Relaxed surfaces of Ta3WB4 (Amm2)

Miller indices refer to the conventional cell with roughly a = 6.3 Å, b = 3.3 Å, c = 8.6 Å. A slab's termination, or an adsorbate's site, needn't be the most stable one. Unless it was free, the lattice is the bulk crystal's, which may come from another functional.

A (001) slab (8 B, 6 Ta and 2 W atoms), relaxed in RPBE with the first 8 atoms held:
16
Lattice="3.2825 0 0 0 6.3242 0 0 0 22.5437" pbc="T T F"
B 0 0 6.418
B 0 3.162 6.466
Ta 1.641 1.584 6.878
Ta 1.641 4.741 6.878
Ta 0 0 8.769
W 0 3.162 8.777
B 1.641 1.591 9.501
B 1.641 4.733 9.501
B 1.641 0 10.631
B 1.641 3.162 10.619
Ta 0 1.591 11.302
Ta 0 4.733 11.302
W 1.641 3.162 13.12
Ta 1.641 0 13.241
B 0 1.641 13.64
B 0 4.683 13.64

A (001) slab (8 B, 6 Ta and 2 W atoms), relaxed in RPBE with the first 8 atoms held:
16
Lattice="3.2825 0 0 0 6.3242 0 0 0 22.5437" pbc="T T F"
B 0 1.642 6.407
B 0 4.683 6.407
Ta 1.641 0 6.81
W 1.641 3.162 6.935
Ta 0 1.597 8.746
Ta 0 4.727 8.746
B 1.641 0 9.488
B 1.641 3.162 9.501
B 1.641 1.599 10.618
B 1.641 4.725 10.618
Ta 0 0 11.281
W 0 3.162 11.268
Ta 1.641 1.584 13.179
Ta 1.641 4.74 13.179
B 0 0 13.63
B 0 3.162 13.581

A (001) slab with H added as an adsorbate (16 B, 1 H, 12 Ta and 4 W atoms), relaxed in RPBE with the first 16 atoms held:
33
Lattice="-6.565 0 0 -3.2825 -6.3242 0 0 0 22.5437" pbc="T T F"
B -6.565 -4.683 6.407
B -3.282 -4.683 6.407
B -6.565 -1.642 6.407
B -3.282 -1.642 6.407
Ta -4.924 0 6.81
Ta -1.641 0 6.81
W -4.924 -3.162 6.935
W -1.641 -3.162 6.935
Ta -6.565 -4.727 8.746
Ta -3.282 -4.727 8.746
Ta -6.565 -1.597 8.746
Ta -3.282 -1.597 8.746
B -4.924 -3.162 9.501
B -1.641 -3.162 9.501
B -4.924 0 9.488
B -1.641 0 9.488
B -8.205 -4.729 10.613
B -4.924 -4.728 10.62
B -4.922 -1.595 10.613
B -1.642 -1.597 10.62
W -6.561 -3.16 11.262
W -3.279 -3.164 11.262
Ta -3.281 0 11.299
Ta 0 0 11.277
Ta -8.22 -4.721 13.15
Ta -4.921 -4.727 13.176
Ta -4.938 -1.603 13.15
Ta -1.639 -1.597 13.176
B -6.579 -3.161 13.575
B -3.297 -3.164 13.575
B -6.538 0 13.595
B -3.331 0 13.639
H -2.327 0 14.449

A (001) slab with H added as an adsorbate (16 B, 1 H, 12 Ta and 4 W atoms), relaxed in RPBE with the first 16 atoms held:
33
Lattice="-6.565 0 0 -3.2825 -6.3242 0 0 0 22.5437" pbc="T T F"
B -3.282 0 6.418
B 0 0 6.418
B -6.565 -3.162 6.466
B -3.282 -3.162 6.466
Ta -8.206 -4.741 6.878
Ta -4.924 -4.741 6.878
Ta -4.924 -1.584 6.878
Ta -1.641 -1.584 6.878
W -6.565 -3.162 8.777
W -3.282 -3.162 8.777
Ta -3.282 0 8.769
Ta 0 0 8.769
B -8.206 -4.733 9.501
B -4.924 -4.733 9.501
B -4.924 -1.591 9.501
B -1.641 -1.591 9.501
B -8.207 -6.322 10.636
B -4.922 -6.322 10.636
B -4.921 -3.167 10.607
B -1.644 -3.167 10.607
Ta -6.565 -4.739 11.295
Ta -3.282 -4.733 11.339
Ta -6.565 -1.593 11.282
Ta -3.282 -1.601 11.296
W -8.174 -3.141 13.095
W -4.956 -3.141 13.095
Ta -4.907 -0.007 13.224
Ta -1.658 -0.007 13.224
B -6.565 -4.669 13.636
B -6.565 -1.658 13.61
B -3.282 -1.62 13.639
B -3.282 -4.646 13.671
H -3.282 -5.499 14.609

A (001) slab with H added as an adsorbate (16 B, 1 H, 12 Ta and 4 W atoms), relaxed in RPBE with the first 16 atoms held:
33
Lattice="-6.565 0 0 -3.2825 -6.3242 0 0 0 22.5437" pbc="T T F"
B -6.565 -4.683 6.407
B -3.282 -4.683 6.407
B -6.565 -1.642 6.407
B -3.282 -1.642 6.407
Ta -4.924 0 6.81
Ta -1.641 0 6.81
W -4.924 -3.162 6.935
W -1.641 -3.162 6.935
Ta -6.565 -4.727 8.746
Ta -3.282 -4.727 8.746
Ta -6.565 -1.597 8.746
Ta -3.282 -1.597 8.746
B -4.924 -3.162 9.501
B -1.641 -3.162 9.501
B -4.924 0 9.488
B -1.641 0 9.488
B -8.212 -4.733 10.621
B -4.918 -4.733 10.621
B -4.93 -1.591 10.621
B -1.635 -1.591 10.621
W -6.565 -3.171 11.252
W -3.282 -3.153 11.252
Ta -3.282 0 11.266
Ta 0 0 11.356
Ta -8.178 -4.715 13.147
Ta -4.952 -4.715 13.147
Ta -4.895 -1.609 13.147
Ta -1.67 -1.609 13.147
B -6.565 -3.159 13.579
B -3.282 -3.166 13.579
B -3.282 0 13.583
B 0 0 13.705
H 0 0 14.929

A (001) slab with OH added as an adsorbate (16 B, 1 H, 1 O, 12 Ta and 4 W atoms), relaxed in RPBE with the first 16 atoms held:
34
Lattice="-6.565 0 0 -3.2825 -6.3242 0 0 0 22.5437" pbc="T T F"
B -3.282 0 6.418
B 0 0 6.418
B -6.565 -3.162 6.466
B -3.282 -3.162 6.466
Ta -8.206 -4.741 6.878
Ta -4.924 -4.741 6.878
Ta -4.924 -1.584 6.878
Ta -1.641 -1.584 6.878
W -6.565 -3.162 8.777
W -3.282 -3.162 8.777
Ta -3.282 0 8.769
Ta 0 0 8.769
B -8.206 -4.733 9.501
B -4.924 -4.733 9.501
B -4.924 -1.591 9.501
B -1.641 -1.591 9.501
B -4.923 0 10.519
B -4.923 -3.179 10.619
B -1.641 -3.145 10.619
B -1.642 0 10.642
Ta -6.583 -4.74 11.307
Ta -3.264 -4.742 11.309
Ta -6.547 -1.582 11.308
Ta -3.3 -1.584 11.307
W -8.207 -3.195 13.122
W -4.925 -3.129 13.123
Ta -1.645 0 13.203
B -6.548 -4.669 13.647
B -3.267 -1.653 13.649
B -3.303 -4.67 13.653
B -6.586 -1.655 13.652
Ta -8.217 -6.323 13.899
O -4.918 0 15.809
H -8.989 -6.249 16.368

A (001) slab with OH added as an adsorbate (16 B, 1 H, 1 O, 12 Ta and 4 W atoms), relaxed in RPBE with the first 16 atoms held:
34
Lattice="-6.565 0 0 -3.2825 -6.3242 0 0 0 22.5437" pbc="T T F"
B -3.282 0 6.418
B 0 0 6.418
B -6.565 -3.162 6.466
B -3.282 -3.162 6.466
Ta -8.206 -4.741 6.878
Ta -4.924 -4.741 6.878
Ta -4.924 -1.584 6.878
Ta -1.641 -1.584 6.878
W -6.565 -3.162 8.777
W -3.282 -3.162 8.777
Ta -3.282 0 8.769
Ta 0 0 8.769
B -8.206 -4.733 9.501
B -4.924 -4.733 9.501
B -4.924 -1.591 9.501
B -1.641 -1.591 9.501
B -4.916 -3.165 10.599
B -1.647 -3.16 10.611
B -4.921 -0.013 10.642
B -1.646 -0.009 10.628
Ta -6.567 -4.736 11.274
Ta -3.282 -4.736 11.288
Ta -6.563 -1.592 11.286
Ta -3.286 -1.594 11.387
W -8.175 -3.201 13.118
W -4.976 -3.215 13.062
Ta -4.866 -6.315 13.169
Ta -8.214 -6.321 13.258
B -6.551 -4.718 13.606
B -3.267 -4.693 13.637
B -6.557 -1.673 13.632
B -3.288 -1.685 13.808
O -3.737 -1.091 15.092
H -4.312 -1.712 15.584

A (001) slab (16 B, 12 Ta and 4 W atoms), relaxed in RPBE with the first 16 atoms held:
32
Lattice="-6.565 0 0 -3.2825 -6.3242 0 0 0 22.5437" pbc="T T F"
B -3.282 0 6.418
B 0 0 6.418
B -6.565 -3.162 6.466
B -3.282 -3.162 6.466
Ta -8.206 -4.741 6.878
Ta -4.924 -4.741 6.878
Ta -4.924 -1.584 6.878
Ta -1.641 -1.584 6.878
W -6.565 -3.162 8.777
W -3.282 -3.162 8.777
Ta -3.282 0 8.769
Ta 0 0 8.769
B -8.206 -4.733 9.501
B -4.924 -4.733 9.501
B -4.924 -1.591 9.501
B -1.641 -1.591 9.501
B -4.924 -3.162 10.616
B -1.641 -3.162 10.616
B -4.924 0 10.631
B -1.641 0 10.631
Ta -6.565 -4.732 11.302
Ta -3.282 -4.732 11.302
Ta -6.565 -1.592 11.302
Ta -3.282 -1.592 11.302
W -4.924 -3.162 13.114
W -1.641 -3.162 13.115
Ta -4.924 0 13.237
Ta -1.641 0 13.237
B -6.565 -4.685 13.637
B -3.283 -4.685 13.637
B -6.565 -1.639 13.637
B -3.283 -1.639 13.637
